Relaxed structures from a DFT study of Co substituting for Al at the coincidence interface of CoAl(110) with Si-terminated 3C-SiC(111)

They can include metastable forms and reference structures, such as a clean host or a free molecule. Learned potentials proposed many of the starting structures, and made any amorphous part.

A periodic cell (Al63Co65, net moment 6 μB), relaxed in r2SCAN:
128
Lattice="11.2928 0 0 0 11.2928 0 0 0 11.2928" pbc="T T T"
Co 0.009 0.007 0.012
Co 2.809 0.014 0.005
Co 5.648 0.003 0
Co 8.476 0.003 0.001
Co 0.006 2.816 0.013
Co 2.815 2.813 0.013
Co 5.649 2.823 0.001
Co 8.464 2.824 0
Co 2.819 5.639 0
Co 5.646 5.642 0
Co 8.472 5.642 0
Co 11.292 5.65 0
Co -0.001 8.466 0.001
Co 2.82 8.467 0
Co 5.646 8.47 0
Co 8.473 8.469 0
Co 1.398 1.424 1.434
Al 4.234 1.411 1.413
Al 7.058 1.412 1.416
Al 9.877 1.412 1.415
Al 1.41 4.238 1.415
Al 4.235 4.234 1.418
Al 7.058 4.234 1.415
Al 9.878 4.237 1.417
Al 1.41 7.058 1.416
Al 4.234 7.057 1.413
Al 7.057 7.058 1.411
Al 9.881 7.058 1.415
Al 1.411 9.882 1.413
Al 4.234 9.881 1.414
Al 7.058 9.881 1.413
Al 9.881 9.88 1.417
Co 0.011 0.013 2.816
Co 2.81 0.013 2.813
Co 5.649 -0.001 2.823
Co 0.01 2.812 2.819
Co 2.81 2.812 2.816
Co 5.649 2.824 2.825
Co 8.465 2.824 2.826
Co 2.824 5.649 2.824
Co 5.647 5.647 2.824
Co 8.467 5.648 2.825
Co 11.291 5.65 2.825
Co -0.001 8.466 2.824
Co 2.823 8.466 2.823
Co 5.647 8.469 2.823
Co 8.468 8.468 2.824
Co 8.466 11.291 2.824
Al 1.411 1.411 4.243
Al 4.235 1.412 4.235
Al 7.057 1.41 4.233
Al 9.878 1.41 4.236
Al 1.412 4.237 4.236
Al 4.229 4.231 4.23
Al 7.057 4.235 4.235
Al 9.883 4.232 4.23
Al 1.413 7.058 4.234
Al 4.234 7.058 4.235
Al 7.056 7.059 4.238
Al 9.88 7.058 4.235
Al 1.411 9.88 4.235
Al 4.231 9.884 4.23
Al 7.057 9.881 4.235
Al 9.884 9.886 4.23
Co -0.001 0.001 5.649
Co 2.82 0.003 5.648
Co 5.645 0.001 5.647
Co 8.471 0.001 5.647
Co 2.822 2.823 5.649
Co 5.645 2.823 5.647
Co 8.47 2.824 5.647
Co 11.292 2.823 5.649
Co 2.822 5.644 5.647
Co 5.645 5.644 5.646
Co 8.471 5.644 5.646
Co 11.291 5.645 5.647
Co 2.822 8.47 5.647
Co 5.644 8.471 5.645
Co 8.471 8.471 5.646
Co 11.291 8.47 5.647
Al 1.41 1.413 7.061
Al 4.233 1.412 7.058
Al 7.057 1.41 7.058
Al 9.882 1.411 7.06
Al 1.412 4.233 7.06
Al 4.233 4.234 7.058
Al 7.057 4.237 7.058
Al 9.881 4.234 7.06
Al 1.412 7.058 7.058
Al 4.235 7.058 7.056
Al 7.056 7.059 7.057
Al 9.878 7.058 7.058
Al 1.411 9.882 7.058
Al 4.234 9.88 7.056
Al 7.057 9.88 7.057
Al 9.881 9.882 7.058
Co 5.646 0 8.47
Co 8.467 -0.001 8.47
Co 2.824 2.822 8.464
Co 5.647 2.823 8.469
Co 8.467 2.822 8.468
Co 11.291 2.824 8.463
Co 0 5.648 8.468
Co 2.823 5.648 8.47
Co 5.643 5.645 8.471
Co 8.469 5.646 8.471
Co 0 8.468 8.469
Co 2.822 8.469 8.47
Co 5.644 8.471 8.472
Co 8.47 8.472 8.471
Co 0 11.291 8.464
Co 2.825 11.291 8.467
Al 1.409 1.413 9.881
Al 4.234 1.414 9.879
Al 7.058 1.412 9.88
Al 9.883 1.413 9.877
Al 1.409 4.232 9.877
Al 4.231 4.229 9.882
Al 7.058 4.234 9.88
Al 9.885 4.23 9.882
Al 1.41 7.057 9.88
Al 4.234 7.057 9.883
Al 7.057 7.058 9.882
Al 9.881 7.058 9.88
Al 1.409 9.881 9.879
Al 4.23 9.885 9.886
Al 7.058 9.881 9.882
Al 9.886 9.884 9.882

A periodic cell (Al63Co65, net moment 3.9 μB), relaxed in r2SCAN:
128
Lattice="11.2928 0 0 0 11.2928 0 0 0 11.2928" pbc="T T T"
Co 0.009 0.006 0.007
Co 2.81 0.002 0.003
Co 5.648 0.001 0.001
Co 8.475 -0.001 0
Co 0.005 2.816 0.007
Co 2.806 2.813 0.01
Co 5.65 2.821 0.003
Co 8.469 2.823 0.001
Co 0 5.649 0
Co 2.821 5.645 0.001
Co 5.645 5.646 0.001
Co 8.469 5.647 0
Co 2.823 8.466 -0.001
Co 5.647 8.469 0.001
Co 8.469 8.469 0
Co 1.384 1.413 1.413
Al 4.225 1.412 1.412
Al 7.061 1.411 1.412
Al 9.883 1.411 1.411
Al 1.406 4.236 1.415
Al 4.234 4.235 1.414
Al 7.061 4.234 1.411
Al 9.883 4.238 1.411
Al 1.409 7.058 1.412
Al 4.232 7.058 1.412
Al 7.059 7.058 1.412
Al 9.882 7.058 1.412
Al 1.407 9.881 1.409
Al 4.234 9.881 1.411
Al 7.06 9.882 1.413
Al 9.883 9.879 1.412
Co 0.006 0.007 2.816
Co 2.807 0.009 2.815
Co 5.651 0.002 2.822
Co 8.469 0 2.823
Co 0.008 2.815 2.816
Co 2.811 2.822 2.823
Co 5.649 2.823 2.823
Co 8.476 2.823 2.824
Co 5.647 5.647 2.824
Co 8.469 5.647 2.825
Co -0.001 5.653 2.826
Co 2.823 5.65 2.825
Co 0 8.467 2.824
Co 2.821 8.471 2.823
Co 5.646 8.47 2.823
Co 8.47 8.469 2.825
Al 1.406 1.414 4.237
Al 4.234 1.413 4.236
Al 7.061 1.411 4.235
Al 9.883 1.411 4.239
Al 1.407 4.238 4.239
Al 4.23 4.232 4.233
Al 7.06 4.235 4.236
Al 9.887 4.233 4.233
Al 1.411 7.059 4.236
Al 4.233 7.059 4.236
Al 7.058 7.058 4.236
Al 9.881 7.059 4.235
Al 1.405 9.879 4.238
Al 4.232 9.885 4.231
Al 7.059 9.883 4.234
Al 9.886 9.885 4.231
Co 0 0 5.649
Co 2.821 0 5.646
Co 5.646 0 5.646
Co 8.47 -0.001 5.648
Co 5.647 2.823 5.648
Co 8.469 2.824 5.648
Co 2.824 5.647 5.648
Co 5.645 5.645 5.646
Co 8.47 5.646 5.646
Co 11.291 5.649 5.649
Co 2.823 8.469 5.647
Co 5.644 8.472 5.645
Co 8.47 8.471 5.646
Co 11.291 8.468 5.649
Co -0.001 2.825 5.654
Co 2.823 2.825 5.651
Al 1.409 1.412 7.059
Al 4.232 1.412 7.059
Al 7.059 1.412 7.059
Al 9.882 1.412 7.059
Al 1.41 4.235 7.059
Al 4.233 4.235 7.059
Al 7.058 4.236 7.059
Al 9.881 4.234 7.059
Al 1.413 7.058 7.059
Al 4.235 7.058 7.059
Al 7.057 7.058 7.059
Al 9.878 7.058 7.059
Al 1.411 9.881 7.058
Al 4.233 9.881 7.058
Al 7.058 9.88 7.058
Al 9.881 9.882 7.058
Co 5.647 0 8.47
Co 8.469 -0.001 8.469
Co 0 2.823 8.468
Co 2.821 2.823 8.472
Co 5.645 2.823 8.471
Co 8.47 2.824 8.47
Co 2.823 5.646 8.47
Co 5.644 5.644 8.472
Co 8.47 5.645 8.472
Co 11.292 5.649 8.468
Co 2.823 8.469 8.469
Co 5.645 8.471 8.472
Co 8.47 8.47 8.471
Co 11.291 8.468 8.468
Co 2.823 11.291 8.466
Co 11.292 11.29 8.464
Al 1.406 1.408 9.881
Al 4.234 1.41 9.882
Al 7.06 1.412 9.883
Al 9.883 1.411 9.879
Al 1.405 4.237 9.879
Al 4.232 4.231 9.886
Al 7.059 4.233 9.884
Al 9.886 4.231 9.886
Al 1.411 7.057 9.882
Al 4.233 7.057 9.882
Al 7.058 7.058 9.881
Al 9.881 7.058 9.882
Al 1.407 9.879 9.879
Al 4.23 9.884 9.885
Al 7.059 9.881 9.882
Al 9.887 9.884 9.884
Co -0.001 8.464 11.291

A periodic cell (Al55C44Co57Si44, net moment 0.2 μB), relaxed in r2SCAN with the first 38 atoms held:
200
Lattice="0 7.9847 0 -11.2921 0 0 0.1708 -0.1294 24.3483" pbc="T T T"
Si 0.105 0.045 20.865
Si -2.944 0.818 20.909
Si -6.07 1.523 20.889
Si -9.134 2.209 20.886
Si -0.865 2.932 20.891
Si -3.974 3.649 20.881
Si -7.078 4.422 20.903
Si -10.122 5.13 20.873
Si -1.914 5.816 20.918
Si -8.123 7.303 20.899
Si -5.025 6.6 21.01
C -8.781 3.946 21.422
C -7.77 1.037 21.523
C -10.834 1.752 21.477
C -2.584 2.525 21.512
C -5.688 3.203 21.549
C -0.515 4.695 21.541
C -9.86 6.859 21.543
C -1.639 7.537 21.529
C -4.68 0.401 21.557
C -6.773 6.158 21.57
C -3.655 5.357 21.682
Al -9.372 -0.124 23.339
Co -5.13 1.89 23.32
Co -10.761 5.861 23.276
Co -2.365 6.054 23.301
Al -6.524 7.85 23.35
Al -3.747 -0.022 23.426
Al -0.927 0.012 23.413
Co -7.895 1.794 23.425
Al -9.284 3.845 23.379
Al -6.412 3.842 23.447
Al -0.85 3.897 23.417
Al -3.637 3.96 23.441
Co -7.697 5.817 23.408
Co -10.766 1.88 23.47
Co -2.351 2.011 23.466
Co -5.023 5.9 23.478
Co -10.92 0.033 1.041
Co -8.096 0 1.036
Co -5.294 0.05 1.048
Co -2.46 0.083 1.047
Al -9.502 2.016 1.035
Al -6.669 2.021 1.043
Co -10.911 4.035 1.036
Co -8.077 4.004 1.027
Al -9.503 6.014 0.975
Al -1.038 6.054 0.984
Al -3.887 2.057 1.058
Al -1.044 2.06 1.06
Co -5.237 4.045 1.08
Co -2.445 4.071 1.068
Al -6.664 6.018 1.092
Al -3.838 6.067 1.079
Al -9.508 0.053 3.029
Al -6.696 0.061 3.044
Al -3.863 0.075 3.048
Al -1.035 0.069 3.037
Co -10.914 2.057 3.046
Co -8.102 2.057 3.043
Al -9.507 4.054 3.03
Al -1.031 4.066 3.041
Co -10.916 6.048 3.016
Co -8.109 6.036 3.039
Co -2.434 6.068 3.043
Co -5.277 2.062 3.053
Co -2.448 2.07 3.057
Al -6.684 4.054 3.051
Al -3.853 4.067 3.065
Co -5.27 6.06 3.07
Co -10.92 0.087 5.037
Co -8.104 0.09 5.038
Co -5.278 0.093 5.045
Co -2.45 0.097 5.047
Al -9.512 2.087 5.044
Al -6.692 2.089 5.05
Co -10.92 4.08 5.038
Co -8.106 4.089 5.043
Co -5.276 4.077 5.049
Al -9.515 6.079 5.034
Al -6.695 6.078 5.044
Al -3.857 6.08 5.045
Al -1.035 6.081 5.035
Al -3.861 2.09 5.059
Al -1.042 2.087 5.051
Co -2.446 4.083 5.051
Al -9.518 0.134 7.045
Al -6.69 0.129 7.04
Al -3.867 0.122 7.04
Al -1.043 0.125 7.046
Co -8.108 2.129 7.041
Al -9.521 4.12 7.043
Al -6.693 4.115 7.036
Al -3.868 4.108 7.047
Al -1.041 4.115 7.045
Co -8.111 6.124 7.046
Co -5.278 6.109 7.034
Co -2.449 6.108 7.03
Co -10.931 2.12 7.054
Co -5.278 2.115 7.055
Co -2.453 2.116 7.085
Co -10.925 6.12 7.051
Co -2.464 0.146 9.037
Co -8.1 0.176 9.012
Co -5.272 0.152 9.021
Co -5.291 4.137 9.021
Co -2.45 4.125 9.028
Co -10.936 4.152 9.038
Co -8.115 4.161 9.011
Al -3.866 6.132 9.042
Co -10.937 0.173 9.055
Al -3.877 2.142 9.132
Al -9.538 2.164 9.063
Al -6.688 2.162 9.074
Al -1.054 2.151 9.121
Al -6.704 6.139 9.05
Al -1.025 6.142 9.067
Al -9.518 6.161 9.085
Al -3.911 0.102 11.046
Al -1.095 0.139 11.036
Al -9.454 0.185 10.995
Al -6.681 0.165 11.015
Co -8.166 2.222 11.038
Al -9.494 4.18 11
Co -6.762 4.186 11.02
Al -3.895 4.213 10.975
Al -1.05 4.2 11.027
Co -5.301 6.112 11.02
Co -2.406 6.121 11.011
Co -8.054 6.188 11.123
Co -10.991 2.186 11.19
Co -5.363 2.196 11.179
Co -10.868 6.209 11.18
Co -2.537 2.165 11.629
Si -9.009 2.06 13.241
Si -5.963 1.336 13.339
Si -0.812 2.765 13.327
Si -7.028 4.264 13.296
Si -10.159 5.036 13.342
Si -1.948 5.711 13.253
Si -5.002 6.38 13.282
Si -2.897 0.563 13.427
Si -3.969 3.464 13.415
Si -8.033 7.068 13.353
Si -11.103 7.784 13.382
C -10.75 1.567 13.927
C -8.762 3.797 13.937
C -4.627 0.114 13.999
C -7.688 0.839 13.966
C -2.559 2.31 13.965
C -5.681 3.052 14.016
C -0.57 4.507 13.96
C -3.627 5.208 13.983
C -6.679 5.938 14.049
C -1.545 7.386 14.023
C -9.745 6.681 14.074
Si -10.784 1.622 15.845
Si -8.755 3.81 15.838
Si -4.641 0.155 15.886
Si -7.711 0.885 15.862
Si -2.58 2.349 15.88
Si -5.676 3.082 15.893
Si -0.553 4.526 15.851
Si -3.623 5.247 15.874
Si -6.689 5.971 15.903
Si -9.768 6.699 15.922
Si -1.561 7.421 15.899
C -9.435 0.446 16.498
C -1.218 1.172 16.482
C -4.3 1.891 16.491
C -7.394 2.621 16.483
C -10.47 3.349 16.464
C -2.259 4.069 16.493
C -5.327 4.798 16.533
C -8.409 5.513 16.52
C -0.21 6.237 16.51
C -3.281 6.966 16.525
C -6.353 7.695 16.529
Si -9.451 0.478 18.378
Si -1.23 1.208 18.374
Si -4.311 1.922 18.384
Si -7.398 2.652 18.373
Si -10.467 3.377 18.36
Si -2.255 4.095 18.379
Si -5.332 4.835 18.411
Si -8.418 5.546 18.39
Si -0.219 6.267 18.387
Si -3.292 7.001 18.419
Si -6.365 7.728 18.414
C 0.112 0.011 18.985
C -2.946 0.751 19.013
C -6.032 1.473 19.004
C -9.109 2.195 18.987
C -0.888 2.932 18.992
C -3.971 3.648 19.011
C -7.044 4.374 19.02
C -10.142 5.102 18.992
C -1.941 5.808 19.032
C -8.096 7.274 19.017
C -5.002 6.549 19.089

A periodic cell (Al55C44Co57Si44, net moment 7.8 μB), relaxed in r2SCAN with the first 38 atoms held:
200
Lattice="0 7.9847 0 -11.2921 0 0 0.1708 -0.1294 24.3483" pbc="T T T"
Si 0.105 0.045 20.865
Si -2.944 0.818 20.909
Si -6.07 1.523 20.889
Si -9.134 2.209 20.886
Si -0.865 2.932 20.891
Si -3.974 3.649 20.881
Si -7.078 4.422 20.903
Si -10.122 5.13 20.873
Si -1.914 5.816 20.918
Si -8.123 7.303 20.899
Si -5.025 6.6 21.01
C -8.781 3.946 21.422
C -7.77 1.037 21.523
C -10.834 1.752 21.477
C -2.584 2.525 21.512
C -5.688 3.203 21.549
C -0.515 4.695 21.541
C -9.86 6.859 21.543
C -1.639 7.537 21.529
C -4.68 0.401 21.557
C -6.773 6.158 21.57
C -3.655 5.357 21.682
Al -9.372 -0.124 23.339
Co -5.13 1.89 23.32
Co -10.761 5.861 23.276
Co -2.365 6.054 23.301
Al -6.524 7.85 23.35
Al -3.747 -0.022 23.426
Al -0.927 0.012 23.413
Co -7.895 1.794 23.425
Al -9.284 3.845 23.379
Al -6.412 3.842 23.447
Al -0.85 3.897 23.417
Al -3.637 3.96 23.441
Co -7.697 5.817 23.408
Co -10.766 1.88 23.47
Co -2.351 2.011 23.466
Co -5.023 5.9 23.478
Co -5.283 0.007 1.05
Co -2.45 0.049 1.046
Al -9.49 1.977 1.034
Al -6.656 1.981 1.035
Co -10.896 4.005 1.027
Co -8.065 3.971 1.022
Al -9.487 5.977 0.975
Al -1.024 6.02 0.989
Co -10.906 7.975 1.03
Co -8.083 7.95 1.031
Al -3.875 2.017 1.057
Al -1.028 2.02 1.061
Co -5.224 4.002 1.073
Co -2.428 4.037 1.066
Al -6.643 5.973 1.09
Al -3.831 6.025 1.079
Co -8.075 1.959 3.04
Al -9.481 3.955 3.029
Al -6.659 3.956 3.046
Al -1.004 3.967 3.042
Co -8.078 5.942 3.042
Co -10.888 5.956 3.019
Co -2.413 5.972 3.042
Al -9.483 7.943 3.028
Al -6.668 7.948 3.045
Al -1.009 7.955 3.036
Co -10.89 1.961 3.05
Co -5.252 1.97 3.051
Co -2.422 1.967 3.06
Al -3.827 3.967 3.061
Co -5.244 5.96 3.074
Al -3.841 7.962 3.05
Co -10.883 3.908 5.045
Co -8.066 3.914 5.046
Co -2.409 3.91 5.048
Al -9.477 5.908 5.042
Al -0.996 5.911 5.039
Co -10.882 7.905 5.045
Co -8.068 7.906 5.043
Co -5.241 7.913 5.047
Co -2.41 7.908 5.045
Al -9.478 1.915 5.054
Al -6.655 1.92 5.053
Al -3.824 1.918 5.059
Al -1 1.914 5.061
Co -5.241 3.913 5.052
Al -6.656 5.91 5.052
Al -3.822 5.913 5.051
Co -5.228 1.877 7.05
Al -9.469 3.87 7.047
Al -6.648 3.874 7.048
Al -3.816 3.869 7.042
Al -0.995 3.866 7.048
Co -10.874 5.863 7.041
Co -5.233 5.869 7.045
Co -2.4 5.863 7.034
Al -6.642 7.87 7.041
Al -3.813 7.867 7.041
Al -0.995 7.859 7.046
Co -10.881 1.865 7.091
Co -8.061 1.878 7.053
Co -2.403 1.867 7.073
Co -8.059 5.87 7.061
Al -9.468 7.864 7.053
Co -10.869 3.819 9.043
Co -8.071 3.837 9.045
Co -5.228 3.838 9.014
Co -2.393 3.823 9.034
Al -3.81 5.822 9.046
Co -8.038 7.844 9.039
Co -5.209 7.835 9.009
Co -2.393 7.82 9.025
Al -9.471 1.833 9.107
Al -6.643 1.846 9.055
Al -3.796 1.846 9.109
Al -0.997 1.823 9.148
Al -9.445 5.835 9.08
Al -6.636 5.838 9.081
Al -0.977 5.825 9.055
Co -10.881 7.824 9.06
Al -9.448 3.82 11.028
Al -6.601 3.825 10.987
Co -3.835 3.786 11.029
Al -1.008 3.849 11.01
Co -2.381 5.74 11.007
Al -1.058 7.737 11.049
Al -9.438 7.79 10.997
Al -6.553 7.795 10.997
Al -3.806 7.772 11.033
Co -8.08 1.829 11.119
Co -5.272 1.842 11.059
Co -10.803 5.785 11.085
Co -5.156 5.793 11.08
Co -7.989 5.864 11.196
Co -2.446 1.806 11.266
Co -10.895 1.735 11.608
Si -5.972 1.411 13.27
Si -9.048 2.132 13.294
Si -3.996 3.596 13.307
Si -10.19 5.064 13.301
Si -1.974 5.751 13.261
Si -4.997 6.428 13.331
Si -2.922 0.677 13.371
Si -0.928 2.812 13.406
Si -7.089 4.369 13.393
Si -8.052 7.107 13.357
Si -11.143 7.889 13.407
C -7.71 0.899 13.925
C -10.797 1.656 13.942
C -4.649 0.187 13.98
C -2.636 2.395 14.018
C -5.711 3.135 13.981
C -8.808 3.856 13.975
C -0.594 4.557 13.967
C -3.641 5.284 14.034
C -9.787 6.737 14.028
C -1.579 7.452 14.001
C -6.692 6.025 14.088
Si -7.73 0.939 15.849
Si -4.659 0.21 15.872
Si -10.816 1.674 15.866
Si -2.623 2.403 15.894
Si -5.694 3.136 15.87
Si -8.785 3.854 15.864
Si -0.577 4.569 15.861
Si -3.638 5.299 15.894
Si -6.704 6.027 15.931
Si -9.796 6.745 15.9
Si -1.589 7.469 15.883
C -9.456 0.49 16.481
C -1.243 1.215 16.485
C -4.336 1.938 16.5
C -7.413 2.667 16.477
C -10.495 3.391 16.481
C -2.277 4.115 16.515
C -5.347 4.842 16.54
C -8.433 5.562 16.517
C -0.229 6.283 16.501
C -3.302 7.02 16.53
C -6.374 7.751 16.527
Si -9.462 0.503 18.372
Si -1.243 1.232 18.376
Si -4.329 1.95 18.386
Si -7.408 2.678 18.372
Si -10.482 3.401 18.371
Si -2.267 4.123 18.388
Si -5.344 4.859 18.414
Si -8.434 5.575 18.391
Si -0.231 6.293 18.382
Si -3.303 7.032 18.419
Si -6.377 7.761 18.414
C 0.105 0.032 18.984
C -2.957 0.777 19.015
C -6.045 1.498 19.009
C -9.118 2.215 18.985
C -0.899 2.954 18.999
C -3.983 3.672 19.016
C -7.057 4.398 19.018
C -10.153 5.125 18.994
C -1.949 5.833 19.034
C -8.108 7.299 19.015
C -5.012 6.573 19.087

A periodic cell (Al56C44Co56Si44), relaxed in r2SCAN with the first 38 atoms held:
200
Lattice="0 7.9847 0 -11.2921 0 0 0.1708 -0.1294 24.3483" pbc="T T T"
Si 0.105 0.045 20.865
Si -2.944 0.818 20.909
Si -6.07 1.523 20.889
Si -9.134 2.209 20.886
Si -0.865 2.932 20.891
Si -3.974 3.649 20.881
Si -7.078 4.422 20.903
Si -10.122 5.13 20.873
Si -1.914 5.816 20.918
Si -8.123 7.303 20.899
Si -5.025 6.6 21.01
C -8.781 3.946 21.422
C -7.77 1.037 21.523
C -10.834 1.752 21.477
C -2.584 2.525 21.512
C -5.688 3.203 21.549
C -0.515 4.695 21.541
C -9.86 6.859 21.543
C -1.639 7.537 21.529
C -4.68 0.401 21.557
C -6.773 6.158 21.57
C -3.655 5.357 21.682
Al -9.372 -0.124 23.339
Co -5.13 1.89 23.32
Co -10.761 5.861 23.276
Co -2.365 6.054 23.301
Al -6.524 7.85 23.35
Al -3.747 -0.022 23.426
Al -0.927 0.012 23.413
Co -7.895 1.794 23.425
Al -9.284 3.845 23.379
Al -6.412 3.842 23.447
Al -0.85 3.897 23.417
Al -3.637 3.96 23.441
Co -7.697 5.817 23.408
Co -10.766 1.88 23.47
Co -2.351 2.011 23.466
Co -5.023 5.9 23.478
Co -10.907 0.002 1.035
Co -5.28 0.035 1.048
Al -9.493 1.997 1.022
Al -6.668 1.995 1.028
Al -3.865 2.032 1.047
Al -1.036 2.037 1.044
Co -10.903 4.026 1.031
Co -8.07 3.978 1.031
Al -9.484 5.992 0.96
Al -1.031 6.036 0.978
Co -8.091 7.974 1.043
Co -2.45 0.055 1.053
Co -5.235 3.991 1.069
Co -2.43 4.061 1.073
Al -6.651 5.995 1.054
Al -3.838 6.037 1.053
Al -9.491 0.001 3.02
Al -6.674 0.005 3.036
Al -3.846 0.017 3.043
Al -1.014 0.012 3.028
Co -10.899 2.008 3.036
Co -8.083 2 3.038
Co -5.256 2.003 3.048
Al -9.487 4 3.019
Al -6.666 3.993 3.036
Al -3.836 4.007 3.049
Al -1.012 4.015 3.031
Co -10.894 5.998 3.011
Co -8.08 5.986 3.027
Co -5.253 5.998 3.046
Co -2.424 6.014 3.033
Co -2.426 2.012 3.05
Co -10.892 0.004 5.025
Co -8.076 -0.001 5.028
Co -5.25 -0.003 5.035
Co -2.42 -0.001 5.034
Al -9.488 1.994 5.039
Al -6.663 1.993 5.039
Al -3.832 1.994 5.045
Al -1.01 1.995 5.043
Co -10.892 3.991 5.024
Co -8.075 3.99 5.029
Co -5.248 3.99 5.034
Co -2.419 3.992 5.031
Al -9.485 5.989 5.021
Al -6.665 5.985 5.031
Al -3.832 5.988 5.033
Al -1.006 5.992 5.023
Al -9.484 -0.008 7.032
Al -6.658 -0.011 7.022
Al -3.825 -0.012 7.024
Al -1.002 -0.009 7.034
Co -8.075 1.988 7.033
Co -5.243 1.984 7.034
Co -2.411 1.977 7.05
Al -9.482 3.986 7.019
Al -6.661 3.98 7.024
Al -3.824 3.971 7.027
Al -1.003 3.977 7.02
Co -10.885 5.991 7.008
Co -8.071 5.982 7.025
Co -5.242 5.971 7.022
Co -2.412 5.97 7.018
Co -10.892 1.982 7.062
Co -10.886 -0.032 9.045
Co -8.064 -0.011 8.997
Co -5.233 -0.024 8.981
Co -2.405 -0.036 9.002
Al -6.659 1.972 9.043
Co -2.39 3.93 9.003
Co -10.885 3.978 8.969
Co -8.082 3.98 8.998
Co -5.239 3.961 8.994
Al -6.661 5.968 9.047
Al -3.817 5.955 9.026
Al -0.977 5.951 9.026
Al -9.51 1.974 9.087
Al -3.81 1.955 9.079
Al -0.987 1.952 9.148
Al -9.461 5.964 9.061
Al -6.619 -0.033 10.982
Co -5.279 1.946 11.046
Co -8.136 1.969 11.018
Al -9.487 3.917 10.989
Al -6.658 3.945 10.95
Al -0.977 3.943 10.995
Al -3.825 3.992 10.95
Co -2.343 5.896 10.959
Co -5.223 5.965 11.005
Al -9.419 7.912 10.995
Al -3.835 7.882 11.004
Al -1.059 7.86 11.026
Co -10.813 5.906 11.069
Co -8.015 5.99 11.132
Co -2.454 1.895 11.215
Co -10.913 1.736 11.66
Si -9.002 2.113 13.219
Si -1.973 5.749 13.216
Si -5.984 1.406 13.256
Si -10.198 5.07 13.279
Si -5.005 6.409 13.274
Si -8.048 7.092 13.336
Si -2.903 0.689 13.354
Si -0.936 2.812 13.367
Si -3.999 3.51 13.418
Si -7.088 4.366 13.387
Si -11.13 7.872 13.372
C -4.638 0.175 13.939
C -7.702 0.875 13.925
C -10.786 1.649 13.883
C -8.806 3.845 13.942
C -0.599 4.555 13.943
C -5.73 3.115 14.001
C -3.641 5.253 13.99
C -9.78 6.73 14.017
C -1.574 7.449 13.97
C -2.62 2.37 14.059
C -6.685 6.017 14.074
Si -4.654 0.199 15.849
Si -7.726 0.922 15.837
Si -10.81 1.666 15.827
Si -8.784 3.845 15.839
Si -0.577 4.562 15.84
Si -2.611 2.385 15.917
Si -5.704 3.122 15.886
Si -3.636 5.283 15.873
Si -6.701 6.02 15.917
Si -9.793 6.736 15.887
Si -1.583 7.462 15.862
C -9.457 0.482 16.466
C -1.23 1.202 16.479
C -4.335 1.924 16.499
C -7.42 2.653 16.474
C -10.495 3.382 16.457
C -2.275 4.107 16.51
C -5.344 4.834 16.533
C -8.43 5.551 16.505
C -0.228 6.274 16.485
C -3.298 7.006 16.504
C -6.366 7.74 16.519
Si -9.465 0.499 18.361
Si -1.238 1.223 18.373
Si -4.331 1.938 18.386
Si -7.413 2.668 18.368
Si -10.482 3.395 18.358
Si -2.265 4.119 18.384
Si -5.343 4.853 18.41
Si -8.433 5.567 18.383
Si -0.231 6.287 18.372
Si -3.301 7.022 18.405
Si -6.375 7.754 18.408
C 0.104 0.025 18.982
C -2.956 0.764 19.007
C -6.048 1.491 19.008
C -9.123 2.209 18.98
C -0.898 2.949 18.994
C -3.982 3.665 19.013
C -7.055 4.387 19.014
C -10.153 5.119 18.985
C -1.947 5.827 19.028
C -8.109 7.294 19.008
C -5.01 6.568 19.083
